Relaxed structures from a DFT study of these cases:
- RuO4 adsorbed on a full inhibitor layer of methanesulfonic acid (bound by MeSO3H → CH3SO3* + ½ H2; 5.4 per nm²) on bare Cu(111)
- the reaction [CH2O3S]H* + RuO4 → [CH2O3S]ORuO2(OH)* at a full inhibitor layer of methanesulfonic acid (bound by MeSO3H → CH3SO3* + ½ H2; 5.4 per nm²) on bare Cu(111)
- RuO4 adsorbed on a full inhibitor layer of methanesulfonic acid (bound by MeSO3H → CH3SO3* + ½ H2; 5.4 per nm²), less one molecule per cell, on bare Cu(111)
- the reaction RuO4 → RuO3* + O* at a full inhibitor layer of methanesulfonic acid (bound by MeSO3H → CH3SO3* + ½ H2; 5.4 per nm²), less one molecule per cell, on bare Cu(111)

They can include metastable forms and reference structures, such as a clean host or a free molecule. Learned potentials proposed many of the starting structures, and made any amorphous part.

A slab (C8Cu108H24O28RuS8), relaxed in r2SCAN+rVV10 with the first 54 atoms held:
177
Lattice="13.0813 0 0 -6.5407 11.3288 0 0 0 27.5" pbc="T T F"
Cu 2.907 0 6
Cu 7.267 0 6
Cu 11.628 0 6
Cu 0.727 1.259 6
Cu 5.087 1.259 6
Cu 9.448 1.259 6
Cu -1.454 2.518 6
Cu 2.907 2.518 6
Cu 7.267 2.518 6
Cu 0.727 3.776 6
Cu 5.087 3.776 6
Cu 9.448 3.776 6
Cu -1.454 5.035 6
Cu 2.907 5.035 6
Cu 7.267 5.035 6
Cu -3.634 6.294 6
Cu 0.727 6.294 6
Cu 5.087 6.294 6
Cu -1.454 7.553 6
Cu 2.907 7.553 6
Cu 7.267 7.553 6
Cu -3.634 8.811 6
Cu 0.727 8.811 6
Cu 5.087 8.811 6
Cu -5.814 10.07 6
Cu -1.453 10.07 6
Cu 2.907 10.07 6
Cu 1.454 0 8.055
Cu 5.814 0 8.055
Cu 10.174 0 8.055
Cu -0.727 1.259 8.055
Cu 3.634 1.259 8.055
Cu 7.994 1.259 8.055
Cu 1.454 2.518 8.055
Cu 5.814 2.518 8.055
Cu 10.174 2.518 8.055
Cu -0.727 3.776 8.055
Cu 3.634 3.776 8.055
Cu 7.994 3.776 8.055
Cu -2.907 5.035 8.055
Cu 1.454 5.035 8.055
Cu 5.814 5.035 8.055
Cu -0.727 6.294 8.055
Cu 3.634 6.294 8.055
Cu 7.994 6.294 8.055
Cu -2.907 7.553 8.055
Cu 1.454 7.553 8.055
Cu 5.814 7.553 8.055
Cu -5.087 8.811 8.055
Cu -0.727 8.811 8.055
Cu 3.634 8.811 8.055
Cu -2.907 10.07 8.055
Cu 1.454 10.07 8.055
Cu 5.814 10.07 8.055
Cu 10.891 1.245 10.13
Cu 2.17 1.262 10.101
Cu 6.528 1.254 10.127
Cu -0.003 2.497 10.138
Cu 4.346 2.517 10.129
Cu 8.71 2.49 10.105
Cu 10.891 3.747 10.121
Cu 2.168 3.768 10.112
Cu 6.531 3.755 10.133
Cu -0.011 5.002 10.131
Cu 4.342 5.022 10.136
Cu 8.715 4.998 10.1
Cu -2.17 6.275 10.088
Cu 2.17 6.269 10.131
Cu 6.523 6.259 10.092
Cu -0.008 7.522 10.092
Cu 4.337 7.528 10.093
Cu 8.72 7.528 10.068
Cu -2.196 8.802 10.11
Cu 2.179 8.796 10.092
Cu 6.529 8.8 10.078
Cu -4.383 10.04 10.104
Cu -0.017 10.066 10.098
Cu 4.338 10.068 10.097
Cu -2.173 11.323 10.088
Cu 2.172 11.317 10.128
Cu 6.532 11.311 10.131
Cu 7.255 7.517 12.039
Cu 5.078 8.795 12.05
Cu 5.033 1.281 12.141
Cu 9.443 3.757 12.148
Cu -1.501 4.989 12.134
Cu 7.319 5.034 12.134
Cu 0.72 6.272 12.135
Cu 5.072 6.329 12.133
Cu 9.45 6.267 12.057
Cu 2.886 7.528 12.135
Cu -1.476 7.562 12.1
Cu -3.667 8.776 12.134
Cu 0.701 8.793 12.055
Cu -1.503 10.043 12.133
Cu 2.885 10.042 12.141
Cu -3.646 11.288 12.05
Cu 0.715 11.303 12.12
Cu 5.057 11.279 12.135
Cu 0.78 1.196 12.16
Cu 9.446 1.237 12.17
Cu -1.437 2.502 12.156
Cu 2.893 2.483 12.16
Cu 7.258 2.497 12.165
Cu 0.721 3.749 12.179
Cu 5.099 3.775 12.162
Cu 2.911 5.01 12.183
Cu 7.25 10.02 12.17
O 8.801 2.527 13.759
O 2.214 3.758 13.783
O -4.203 7.913 14.01
O 7.119 0.057 14.11
O 0.531 6.143 14.13
O -1.423 7.587 14.107
O 2.837 7.552 14.084
O 2.851 9.968 14.091
O 11.632 0.013 14.151
O 0.751 1.07 14.231
O 4.987 1.238 14.194
O -1.275 2.433 14.191
O 5.178 4.031 14.162
O 7.348 5.146 14.186
O -1.703 5.177 14.159
O 5.315 6.468 14.161
O 6.947 9.386 14.15
O -1.52 10.15 14.16
S 5.736 0.032 14.609
S -0.673 1.163 14.636
S 5.935 5.211 14.627
S -0.858 6.315 14.585
S 7.977 8.659 14.922
S 2.587 8.76 14.908
H -3.641 10.502 14.917
S 8.672 2.399 15.307
S 2.128 3.926 15.333
H 2.612 1.643 15.587
H 9.13 4.696 15.578
H 4.814 8.745 15.633
O 1.302 8.766 15.561
O 7.284 2.563 15.674
H 4.08 2.661 15.699
H 10.599 3.681 15.721
O 2.794 5.132 15.743
C -4.12 9.935 15.723
O 9.327 1.201 15.76
O 0.759 3.75 15.759
C 3.038 2.561 15.984
C 9.548 3.775 15.978
O 7.436 7.844 15.99
C 3.849 8.751 16.136
C -0.855 6.391 16.33
H -4.833 10.577 16.25
C 12.357 1.108 16.387
C 5.876 5.197 16.374
C -0.713 11.306 16.352
O -3.134 9.377 16.529
H 4.82 5.262 16.633
H -0.21 7.23 16.591
H -0.217 10.366 16.593
H 12.764 0.147 16.697
H 6.419 0.836 16.66
H 11.306 1.184 16.663
H 6.319 4.256 16.69
H -0.447 5.45 16.694
H 6.439 6.057 16.723
H -1.879 6.559 16.659
H 3.714 7.851 16.733
H 3.719 9.651 16.737
H 4.818 0.008 16.755
H -0.132 1.943 16.754
H 2.91 2.615 17.066
H 9.392 3.711 17.055
H 7.605 8.778 17.54
O -5.174 9.14 18.398
Ru -3.293 9.187 18.419
O -2.75 7.664 18.889
O -2.765 10.674 19.015

A slab (C7Cu108H21O25RuS7), relaxed in r2SCAN+rVV10 with the first 54 atoms held:
169
Lattice="13.0813 0 0 -6.5407 11.3288 0 0 0 25" pbc="T T F"
Cu 2.907 0 6
Cu 7.267 0 6
Cu 11.628 0 6
Cu 0.727 1.259 6
Cu 5.087 1.259 6
Cu 9.448 1.259 6
Cu -1.454 2.518 6
Cu 2.907 2.518 6
Cu 7.267 2.518 6
Cu 0.727 3.776 6
Cu 5.087 3.776 6
Cu 9.448 3.776 6
Cu -1.454 5.035 6
Cu 2.907 5.035 6
Cu 7.267 5.035 6
Cu -3.634 6.294 6
Cu 0.727 6.294 6
Cu 5.087 6.294 6
Cu -1.454 7.553 6
Cu 2.907 7.553 6
Cu 7.267 7.553 6
Cu -3.634 8.811 6
Cu 0.727 8.811 6
Cu 5.087 8.811 6
Cu -5.814 10.07 6
Cu -1.453 10.07 6
Cu 2.907 10.07 6
Cu 1.454 0 8.056
Cu 5.814 0 8.056
Cu 10.174 0 8.056
Cu -0.727 1.259 8.056
Cu 3.634 1.259 8.056
Cu 7.994 1.259 8.056
Cu 1.454 2.518 8.056
Cu 5.814 2.518 8.056
Cu 10.174 2.518 8.056
Cu -0.727 3.776 8.056
Cu 3.634 3.776 8.056
Cu 7.994 3.776 8.056
Cu -2.907 5.035 8.056
Cu 1.454 5.035 8.056
Cu 5.814 5.035 8.056
Cu -0.727 6.294 8.056
Cu 3.634 6.294 8.056
Cu 7.994 6.294 8.056
Cu -2.907 7.553 8.056
Cu 1.454 7.553 8.056
Cu 5.814 7.553 8.056
Cu -5.087 8.811 8.056
Cu -0.727 8.811 8.056
Cu 3.634 8.811 8.056
Cu -2.907 10.07 8.056
Cu 1.454 10.07 8.056
Cu 5.814 10.07 8.056
Cu 10.894 1.238 10.129
Cu 2.175 1.258 10.099
Cu 6.526 1.254 10.125
Cu -0.009 2.505 10.135
Cu 4.35 2.51 10.124
Cu 8.708 2.493 10.083
Cu 10.89 3.739 10.121
Cu 2.169 3.767 10.104
Cu 6.532 3.769 10.134
Cu -0.01 5.007 10.126
Cu 4.347 5.013 10.129
Cu 8.71 5.003 10.096
Cu -2.173 6.267 10.088
Cu 2.168 6.272 10.136
Cu 6.535 6.285 10.132
Cu -0.019 7.522 10.103
Cu 4.334 7.52 10.095
Cu 8.7 7.552 10.115
Cu -2.197 8.788 10.12
Cu 2.18 8.793 10.095
Cu 6.528 8.785 10.08
Cu -4.365 10.053 10.076
Cu -0.005 10.068 10.095
Cu 4.337 10.061 10.095
Cu -2.172 11.307 10.091
Cu 2.171 11.315 10.125
Cu 6.525 11.325 10.095
Cu 5.071 8.783 12.047
Cu 0.774 1.212 12.13
Cu 9.457 1.242 12.14
Cu 5.034 1.254 12.137
Cu 2.9 2.492 12.146
Cu 7.255 2.506 12.146
Cu 9.437 3.776 12.137
Cu -1.502 4.962 12.126
Cu 0.707 6.279 12.142
Cu 5.055 6.3 12.122
Cu 9.437 6.29 12.05
Cu -1.501 7.536 12.137
Cu 0.705 8.792 12.057
Cu -1.451 10.025 12.112
Cu 2.885 10.053 12.149
Cu 7.249 10.055 12.05
Cu 5.073 11.246 12.138
Cu -3.637 11.304 12.061
Cu 0.734 11.326 12.143
Cu 11.643 2.469 12.183
Cu 5.098 3.744 12.164
Cu 0.718 3.751 12.163
Cu 2.902 5.014 12.169
Cu 7.314 5.06 12.156
Cu 2.88 7.54 12.151
Cu 7.252 7.568 12.194
Cu -3.657 8.813 12.159
O 8.757 2.542 13.592
O 2.259 3.744 13.767
O 0.508 6.192 14.138
O 5.102 6.253 14.124
O 2.794 7.624 14.105
O -3.955 9.445 14.086
O -1.181 9.969 14.116
O 2.799 10.044 14.115
O 7.131 0.307 14.188
O 4.801 1.007 14.178
O 0.791 1.131 14.165
O 11.655 2.168 14.217
O 5.251 3.827 14.231
O -1.607 4.965 14.168
O 7.289 5.153 14.234
O -1.61 7.392 14.172
O 7.015 8.241 14.15
O 5.34 11.071 14.18
S 12.473 1.013 14.642
S 5.864 5.104 14.639
S -0.888 6.178 14.605
S -0.781 11.297 14.608
S 2.604 8.829 14.945
H 9.174 6.693 15.022
S -4.968 8.813 14.975
S 2.127 3.864 15.312
Ru 8.763 2.489 15.437
H 4.883 8.806 15.52
H 2.587 1.564 15.561
H 4.055 2.579 15.72
O 0.742 3.695 15.683
O 1.373 8.833 15.696
O 2.784 5.058 15.776
C -4.164 7.451 15.758
O 9.433 1.03 16.012
C 3.004 2.481 15.972
O 7.151 2.606 16.021
O 9.61 3.844 16.029
O -5.431 9.688 16.02
C 3.95 8.811 16.083
H -3.27 7.852 16.231
C -0.571 0.995 16.389
C 5.806 5.256 16.385
C -0.84 6.204 16.354
C -0.808 11.202 16.354
H 8.235 7.043 16.5
H 6.112 6.276 16.612
H -0.394 7.158 16.634
H -0.105 10.413 16.62
H -1.827 10.955 16.648
H 0.032 0.137 16.677
H 6.05 0.841 16.74
H 11.476 0.908 16.719
H -0.132 1.943 16.693
H 4.768 5.099 16.671
H -0.217 5.365 16.655
H -1.858 6.085 16.718
H 3.841 7.907 16.682
H 3.87 9.707 16.696
H 6.48 4.516 16.812
H 2.842 2.536 17.049

A slab (C7Cu108H21O25RuS7, net moment 1.3 μB), relaxed in r2SCAN+rVV10 with the first 54 atoms held:
169
Lattice="13.0813 0 0 -6.5407 11.3288 0 0 0 25" pbc="T T F"
Cu 2.907 0 6
Cu 7.267 0 6
Cu 11.628 0 6
Cu 0.727 1.259 6
Cu 5.087 1.259 6
Cu 9.448 1.259 6
Cu -1.454 2.518 6
Cu 2.907 2.518 6
Cu 7.267 2.518 6
Cu 0.727 3.776 6
Cu 5.087 3.776 6
Cu 9.448 3.776 6
Cu -1.454 5.035 6
Cu 2.907 5.035 6
Cu 7.267 5.035 6
Cu -3.634 6.294 6
Cu 0.727 6.294 6
Cu 5.087 6.294 6
Cu -1.454 7.553 6
Cu 2.907 7.553 6
Cu 7.267 7.553 6
Cu -3.634 8.811 6
Cu 0.727 8.811 6
Cu 5.087 8.811 6
Cu -5.814 10.07 6
Cu -1.453 10.07 6
Cu 2.907 10.07 6
Cu 1.454 0 8.056
Cu 5.814 0 8.056
Cu 10.174 0 8.056
Cu -0.727 1.259 8.056
Cu 3.634 1.259 8.056
Cu 7.994 1.259 8.056
Cu 1.454 2.518 8.056
Cu 5.814 2.518 8.056
Cu 10.174 2.518 8.056
Cu -0.727 3.776 8.056
Cu 3.634 3.776 8.056
Cu 7.994 3.776 8.056
Cu -2.907 5.035 8.056
Cu 1.454 5.035 8.056
Cu 5.814 5.035 8.056
Cu -0.727 6.294 8.056
Cu 3.634 6.294 8.056
Cu 7.994 6.294 8.056
Cu -2.907 7.553 8.056
Cu 1.454 7.553 8.056
Cu 5.814 7.553 8.056
Cu -5.087 8.811 8.056
Cu -0.727 8.811 8.056
Cu 3.634 8.811 8.056
Cu -2.907 10.07 8.056
Cu 1.454 10.07 8.056
Cu 5.814 10.07 8.056
Cu 10.892 1.236 10.13
Cu 2.175 1.256 10.099
Cu 6.526 1.257 10.126
Cu -0.011 2.504 10.134
Cu 4.35 2.509 10.122
Cu 8.707 2.492 10.088
Cu 10.888 3.738 10.118
Cu 2.169 3.765 10.102
Cu 6.533 3.766 10.134
Cu -0.008 5.006 10.124
Cu 4.347 5.013 10.127
Cu 8.712 5.001 10.097
Cu -2.173 6.266 10.085
Cu 2.167 6.27 10.135
Cu 6.535 6.282 10.13
Cu -0.019 7.521 10.103
Cu 4.333 7.519 10.093
Cu 8.7 7.551 10.113
Cu -2.196 8.787 10.118
Cu 2.179 8.792 10.093
Cu 6.527 8.783 10.079
Cu -4.365 10.052 10.075
Cu -0.004 10.068 10.093
Cu 4.337 10.06 10.093
Cu -2.172 11.306 10.09
Cu 2.173 11.316 10.124
Cu 6.525 11.324 10.093
Cu 9.438 6.289 12.047
Cu 5.071 8.78 12.046
Cu 7.248 10.051 12.049
Cu 0.774 1.207 12.128
Cu 5.032 1.25 12.134
Cu 2.899 2.487 12.144
Cu 9.441 3.779 12.145
Cu -1.498 4.96 12.116
Cu 0.706 6.278 12.143
Cu 5.053 6.3 12.119
Cu -1.502 7.534 12.135
Cu 2.879 7.536 12.147
Cu 0.704 8.789 12.056
Cu -1.454 10.02 12.111
Cu 2.886 10.049 12.143
Cu 5.074 11.242 12.135
Cu -3.638 11.299 12.062
Cu 0.733 11.319 12.135
Cu 9.46 1.238 12.151
Cu 7.253 2.504 12.161
Cu 11.646 2.466 12.181
Cu 0.718 3.748 12.163
Cu 5.096 3.742 12.158
Cu 2.901 5.012 12.169
Cu 7.313 5.06 12.151
Cu 7.252 7.566 12.191
Cu -3.658 8.809 12.156
O 8.754 2.538 13.555
O 2.253 3.74 13.756
O -1.605 4.952 14.148
O 0.497 6.199 14.139
O 5.097 6.256 14.122
O 2.787 7.617 14.099
O 7.014 8.247 14.139
O -3.95 9.438 14.08
O -1.191 9.963 14.115
O 2.799 10.036 14.103
O 7.132 0.287 14.161
O 4.806 1.004 14.169
O 0.787 1.126 14.161
O 11.654 2.169 14.211
O 5.241 3.83 14.212
O 7.282 5.157 14.216
O -1.634 7.378 14.166
O 5.333 11.071 14.174
S 12.469 1.012 14.638
S 5.86 5.103 14.628
S -0.902 6.169 14.598
S -0.777 11.29 14.597
S 2.602 8.824 14.938
H 9.144 6.683 15.042
S -4.971 8.818 14.968
S 2.124 3.862 15.303
Ru 8.805 2.501 15.437
H 4.88 8.798 15.51
H 2.586 1.563 15.555
H 4.055 2.579 15.709
O 0.739 3.691 15.673
O 1.369 8.831 15.686
O 2.78 5.058 15.762
C -4.18 7.457 15.766
O 9.437 1.021 16.01
C 3.004 2.481 15.962
O 7.166 2.603 15.98
O 9.606 3.892 16.015
O -5.435 9.703 16.002
C 3.949 8.808 16.074
H -3.281 7.853 16.231
C -0.869 6.183 16.347
C -0.785 11.211 16.344
C 12.503 0.995 16.384
C 5.808 5.235 16.375
H 8.216 7.07 16.516
H -0.241 5.348 16.648
H 6.135 6.245 16.615
H -0.436 7.139 16.639
H -0.084 10.42 16.609
H 0.022 0.135 16.674
H 6.087 0.852 16.713
H 11.468 0.91 16.71
H -0.137 1.941 16.689
H 4.766 5.094 16.66
H -1.889 6.049 16.699
H 3.84 7.909 16.679
H 3.87 9.709 16.681
H -1.803 10.975 16.652
H 6.467 4.475 16.787
H 2.844 2.538 17.039

A slab (C7Cu108H21O25RuS7), relaxed in r2SCAN+rVV10 with the first 54 atoms held:
169
Lattice="13.0813 0 0 -6.5407 11.3288 0 0 0 25" pbc="T T F"
Cu 2.907 0 6
Cu 7.267 0 6
Cu 11.628 0 6
Cu 0.727 1.259 6
Cu 5.087 1.259 6
Cu 9.448 1.259 6
Cu -1.454 2.518 6
Cu 2.907 2.518 6
Cu 7.267 2.518 6
Cu 0.727 3.776 6
Cu 5.087 3.776 6
Cu 9.448 3.776 6
Cu -1.454 5.035 6
Cu 2.907 5.035 6
Cu 7.267 5.035 6
Cu -3.634 6.294 6
Cu 0.727 6.294 6
Cu 5.087 6.294 6
Cu -1.454 7.553 6
Cu 2.907 7.553 6
Cu 7.267 7.553 6
Cu -3.634 8.811 6
Cu 0.727 8.811 6
Cu 5.087 8.811 6
Cu -5.814 10.07 6
Cu -1.453 10.07 6
Cu 2.907 10.07 6
Cu 1.454 0 8.056
Cu 5.814 0 8.056
Cu 10.174 0 8.056
Cu -0.727 1.259 8.056
Cu 3.634 1.259 8.056
Cu 7.994 1.259 8.056
Cu 1.454 2.518 8.056
Cu 5.814 2.518 8.056
Cu 10.174 2.518 8.056
Cu -0.727 3.776 8.056
Cu 3.634 3.776 8.056
Cu 7.994 3.776 8.056
Cu -2.907 5.035 8.056
Cu 1.454 5.035 8.056
Cu 5.814 5.035 8.056
Cu -0.727 6.294 8.056
Cu 3.634 6.294 8.056
Cu 7.994 6.294 8.056
Cu -2.907 7.553 8.056
Cu 1.454 7.553 8.056
Cu 5.814 7.553 8.056
Cu -5.087 8.811 8.056
Cu -0.727 8.811 8.056
Cu 3.634 8.811 8.056
Cu -2.907 10.07 8.056
Cu 1.454 10.07 8.056
Cu 5.814 10.07 8.056
Cu 2.191 1.247 10.123
Cu 6.521 1.234 10.126
Cu 10.91 1.249 10.062
Cu -0.016 2.54 10.09
Cu 4.358 2.483 10.143
Cu 8.699 2.511 10.082
Cu 6.535 3.75 10.121
Cu 2.195 3.756 10.121
Cu 10.888 3.76 10.079
Cu 0.014 5.02 10.088
Cu 4.358 5.002 10.136
Cu 8.704 5.023 10.068
Cu -2.178 6.299 10.08
Cu 6.531 6.292 10.126
Cu -0.017 7.514 10.119
Cu 4.34 7.524 10.114
Cu 8.68 7.574 10.1
Cu 2.182 8.781 10.11
Cu 6.529 8.799 10.109
Cu -0.038 10.042 10.086
Cu -4.371 10.074 10.146
Cu 4.352 10.074 10.091
Cu 2.158 11.289 10.072
Cu 6.527 11.319 10.091
Cu 2.201 6.267 10.152
Cu -2.203 8.768 10.157
Cu -2.203 11.299 10.161
Cu 9.421 1.211 11.997
Cu 0.704 1.317 12.026
Cu -3.686 6.389 12.032
Cu 5.114 3.703 12.143
Cu 9.426 3.745 12.142
Cu 0.73 3.775 12.138
Cu -1.387 4.99 12.076
Cu 7.295 5.031 12.088
Cu 0.757 6.259 12.123
Cu 5.047 6.299 12.135
Cu 0.712 8.762 12.073
Cu 5.05 8.799 12.067
Cu -1.494 9.993 12.15
Cu 2.906 10.023 12.128
Cu 7.19 10.073 12.121
Cu 0.747 11.241 12.078
Cu 5.075 1.214 12.186
Cu 2.912 2.484 12.193
Cu 7.297 2.469 12.173
Cu 11.611 2.525 12.161
Cu 2.931 4.982 12.228
Cu 2.88 7.524 12.228
Cu 7.212 7.575 12.213
Cu -3.684 8.827 12.172
Cu 5.061 11.319 12.159
Cu 2.86 0.001 12.252
Cu -1.438 7.503 12.262
O -2.904 5.159 13.135
O 10.72 1.309 13.462
O 2.565 3.599 13.888
O 0.38 1.541 13.978
O 7.893 2.185 13.998
O 0.658 5.656 13.987
O 3.642 9.984 14.018
O 7.349 5.016 14.111
O 5.139 6.108 14.13
O -3.623 8.701 14.128
O 6.679 10.452 14.073
O 0.79 10.966 14.074
O 5.319 1.042 14.208
O 5.331 3.697 14.183
O -1.102 7.295 14.237
O 7.292 7.661 14.231
O 2.695 7.765 14.226
O -1.406 9.955 14.182
O 2.333 0.153 14.385
Ru 9.551 2.422 14.519
S 0.885 0.295 14.595
S 5.953 4.967 14.579
S -0.587 11.098 14.591
S -0.419 6.159 14.912
H 9.568 5.998 14.951
S -4.619 8.097 15.04
S 3.185 8.943 14.99
H 5.43 8.219 15.199
S 2.47 3.768 15.422
O -1.272 5.113 15.385
C -3.83 6.687 15.73
H 3.168 1.532 15.786
O 3.044 5.038 15.805
H 4.524 2.659 15.887
O 10.155 3.086 15.901
O 1.135 3.501 15.891
C 4.622 8.463 15.881
H 0.961 7.722 16.017
O 2.24 9.427 15.963
C 3.485 2.505 16.148
O -4.993 8.933 16.154
C 0.499 0.442 16.296
H 12.491 0.448 16.346
C 6.025 5.043 16.33
C 0.388 6.85 16.309
H -2.964 7.071 16.263
C -0.473 11.079 16.338
H 8.569 6.212 16.43
H 4.334 7.599 16.479
H 4.894 9.304 16.516
H 6.638 0.627 16.638
H 0.88 1.407 16.625
H 6.425 6.023 16.586
H 0.06 10.171 16.615
H 6.689 4.25 16.67
H 5.008 4.934 16.7
H 1.031 6.074 16.718
H -1.487 11.1 16.735
H -5.617 10.915 16.811
H -0.402 7.112 17.013
H 3.314 2.603 17.221

A slab (C7Cu108H21O25RuS7), relaxed in r2SCAN+rVV10 with the first 54 atoms held:
169
Lattice="13.0813 0 0 -6.5407 11.3288 0 0 0 25" pbc="T T F"
Cu 2.907 0 6
Cu 7.267 0 6
Cu 11.628 0 6
Cu 0.727 1.259 6
Cu 5.087 1.259 6
Cu 9.448 1.259 6
Cu -1.454 2.518 6
Cu 2.907 2.518 6
Cu 7.267 2.518 6
Cu 0.727 3.776 6
Cu 5.087 3.776 6
Cu 9.448 3.776 6
Cu -1.454 5.035 6
Cu 2.907 5.035 6
Cu 7.267 5.035 6
Cu -3.634 6.294 6
Cu 0.727 6.294 6
Cu 5.087 6.294 6
Cu -1.454 7.553 6
Cu 2.907 7.553 6
Cu 7.267 7.553 6
Cu -3.634 8.811 6
Cu 0.727 8.811 6
Cu 5.087 8.811 6
Cu -5.814 10.07 6
Cu -1.453 10.07 6
Cu 2.907 10.07 6
Cu 1.454 0 8.056
Cu 5.814 0 8.056
Cu 10.174 0 8.056
Cu -0.727 1.259 8.056
Cu 3.634 1.259 8.056
Cu 7.994 1.259 8.056
Cu 1.454 2.518 8.056
Cu 5.814 2.518 8.056
Cu 10.174 2.518 8.056
Cu -0.727 3.776 8.056
Cu 3.634 3.776 8.056
Cu 7.994 3.776 8.056
Cu -2.907 5.035 8.056
Cu 1.454 5.035 8.056
Cu 5.814 5.035 8.056
Cu -0.727 6.294 8.056
Cu 3.634 6.294 8.056
Cu 7.994 6.294 8.056
Cu -2.907 7.553 8.056
Cu 1.454 7.553 8.056
Cu 5.814 7.553 8.056
Cu -5.087 8.811 8.056
Cu -0.727 8.811 8.056
Cu 3.634 8.811 8.056
Cu -2.907 10.07 8.056
Cu 1.454 10.07 8.056
Cu 5.814 10.07 8.056
Cu 2.193 1.248 10.12
Cu 6.504 1.22 10.14
Cu 10.908 1.246 10.055
Cu -0.022 2.541 10.077
Cu 8.694 2.521 10.065
Cu 2.197 3.749 10.121
Cu 6.531 3.751 10.116
Cu 10.885 3.764 10.081
Cu 0.008 5.02 10.088
Cu 4.357 5.001 10.138
Cu 8.709 5.029 10.07
Cu -2.18 6.303 10.085
Cu 2.197 6.254 10.146
Cu 6.534 6.295 10.12
Cu -0.017 7.513 10.112
Cu 4.351 7.528 10.126
Cu 8.69 7.57 10.109
Cu 2.177 8.762 10.086
Cu 6.522 8.799 10.128
Cu -4.374 10.073 10.138
Cu -0.022 10.051 10.112
Cu 4.362 10.072 10.086
Cu 2.137 11.279 10.065
Cu 6.53 11.319 10.089
Cu 4.357 2.474 10.158
Cu -2.19 8.783 10.159
Cu -2.205 11.29 10.178
Cu 9.44 1.194 11.943
Cu 0.7 1.335 12.008
Cu 11.608 0.023 12.147
Cu 7.264 2.479 12.147
Cu 0.726 3.779 12.121
Cu -1.395 4.992 12.085
Cu 7.295 5.026 12.074
Cu 0.743 6.256 12.124
Cu 5.062 6.282 12.138
Cu -3.673 6.371 12.061
Cu 0.734 8.756 12.074
Cu 5.057 8.8 12.115
Cu 2.884 10.021 12.06
Cu 7.204 10.087 12.123
Cu 2.867 0.007 12.246
Cu 5.059 1.194 12.24
Cu 2.906 2.494 12.21
Cu 11.601 2.532 12.155
Cu 5.112 3.692 12.152
Cu 9.402 3.724 12.153
Cu 2.929 4.978 12.234
Cu -1.439 7.516 12.228
Cu 2.872 7.491 12.186
Cu 7.236 7.577 12.199
Cu -3.648 8.841 12.157
Cu -1.438 10.008 12.185
Cu 0.73 11.228 12.211
O -2.9 5.112 13.16
O 7.959 1.24 13.534
O 10.769 1.348 13.548
O 4.064 9.707 13.768
O 2.6 3.678 13.9
O 0.361 1.632 13.961
O 0.599 5.753 14.007
O -0.433 10.117 14.005
O 7.406 5.004 14.098
O 5.178 6.047 14.13
O -3.625 8.818 14.105
O 6.692 10.538 14.055
O 5.073 0.948 14.235
O 5.432 3.631 14.203
O -1.214 7.349 14.198
O 2.777 7.709 14.205
O 7.318 7.698 14.198
O 2.335 0.269 14.293
Ru 9.334 2.266 14.318
S 0.897 0.388 14.56
S 6.017 4.926 14.584
S 3.352 8.91 14.843
S -0.462 6.291 14.928
H -3.483 6.103 14.975
S -4.615 8.191 15.017
S -1.066 11.063 14.997
S 2.471 3.849 15.436
H 5.457 8.023 15.374
O -1.262 5.263 15.52
H 7.608 0.581 15.601
O 2.407 9.72 15.56
O 9.214 3.221 15.655
C -3.807 6.81 15.734
H 3.141 1.599 15.835
O 3.057 5.112 15.829
H 0.842 8.039 15.804
O -2.094 10.474 15.8
H 4.498 2.718 15.928
O 1.122 3.602 15.87
C 4.614 8.395 15.951
C 6.729 0.237 16.131
O -5.047 9.023 16.109
C 3.456 2.577 16.183
C 0.386 7.143 16.213
C 0.584 0.524 16.277
C 6.096 5.018 16.333
H -2.952 7.22 16.265
H 12.589 0.399 16.39
H 8.592 6.343 16.439
H 4.902 9.263 16.54
H 0.871 1.534 16.566
H 6.476 6.007 16.581
H 1.134 6.459 16.611
H 4.178 7.614 16.572
H 6.28 1.023 16.737
H 6.781 4.243 16.674
H 5.082 4.894 16.709
H 0.429 10.701 16.743
H -5.405 11.064 16.78
H -0.363 7.395 16.963
H 3.277 2.69 17.253
